Relaxed point defects in AuLiGa2O4 (P-3m1)

Each is one defect in a periodic cell, named by the atoms that it adds and removes. Nearby atoms may have rearranged, and its site needn't be the most stable one. Unless it was free, the lattice is the bulk crystal's, which may come from another functional.

Zn in place of one Ga atom (Au12Ga23Li12O48Zn, charge -1), loosely relaxed in r2SCAN:
96
Lattice="8.8669 5.1193 0 0 10.2387 0 0 0 10.9845" pbc="T T T"
Au 1.489 2.569 0
Au 4.435 2.562 0.007
Au 0.002 5.121 0
Au 2.957 5.124 0.009
Au 1.477 7.677 0.01
Au 4.43 7.68 0.008
Au 7.38 7.686 0
Au -0.001 10.227 0.001
Au 2.953 10.238 -0.001
Au 5.91 10.24 0.008
Au 7.387 12.793 0.008
O 1.555 2.604 2.068
O 0.002 5.137 2.092
O 2.954 5.125 2.108
O 5.896 5.109 2.092
O 1.485 7.677 2.109
O 4.43 7.673 2.106
O 7.313 7.722 2.069
O 0.001 10.15 2.069
O 2.971 10.229 2.092
O 5.914 10.244 2.107
O 4.439 12.792 2.106
O 7.383 12.796 2.108
Zn 0 1.706 3.069
Ga 2.938 1.7 3.103
Ga 1.463 4.253 3.106
Ga 4.426 4.261 3.106
Ga 7.393 4.285 3.105
Ga 0 6.833 3.108
Ga 2.956 6.825 3.109
Ga 5.93 6.818 3.104
Ga 1.474 9.404 3.106
Ga 4.441 9.38 3.106
Ga 7.405 9.372 3.104
Ga 5.912 11.945 3.109
O 2.96 3.416 4.193
O 7.304 5.925 4.216
O 1.48 5.986 4.183
O 4.419 5.969 4.182
O 2.964 8.523 4.182
O 5.905 8.535 4.193
O 8.865 8.628 4.216
O 1.561 11.045 4.216
O 4.445 11.088 4.181
O 7.384 11.105 4.182
O 5.9 13.642 4.182
O 8.865 13.646 4.195
Li 1.453 2.529 5.435
Li 8.861 5.135 5.441
Li 7.409 7.666 5.436
Li 4.426 2.556 5.474
Li 0.002 5.11 5.466
Li 2.946 5.114 5.475
Li 5.913 5.122 5.464
Li 1.477 7.685 5.476
Li 4.439 7.675 5.474
Li 2.951 10.241 5.465
Li 5.917 10.235 5.475
Li 7.388 12.804 5.475
O 0.001 1.707 6.8
O 2.959 1.708 6.812
O 1.481 4.272 6.813
O 4.434 4.266 6.809
O 0 6.827 6.812
O 2.956 6.827 6.81
O 5.908 6.828 6.812
O 1.478 9.382 6.813
O 4.434 9.386 6.81
O 7.386 9.389 6.812
O 5.911 11.945 6.809
O 7.39 14.501 6.812
Ga 1.475 0.855 7.872
Ga 2.951 3.414 7.878
Ga 5.91 3.415 7.879
Ga 1.476 5.974 7.882
Ga 4.433 5.974 7.879
Ga 7.389 5.975 7.871
Ga 2.954 8.534 7.88
Ga 5.913 8.532 7.879
Ga 8.866 8.533 7.871
Ga 4.431 11.093 7.879
Ga 7.388 11.092 7.88
Ga 8.866 13.656 7.881
O 1.471 2.559 8.882
O 4.432 2.562 8.884
O 2.956 5.122 8.885
O 5.911 5.122 8.881
O 8.864 5.126 8.883
O 1.476 7.68 8.887
O 4.431 7.682 8.885
O 7.392 7.678 8.882
O 2.952 10.242 8.882
O 5.907 10.241 8.885
O 8.865 10.239 8.883
O 7.387 12.798 8.885
Au 5.908 5.118 10.982
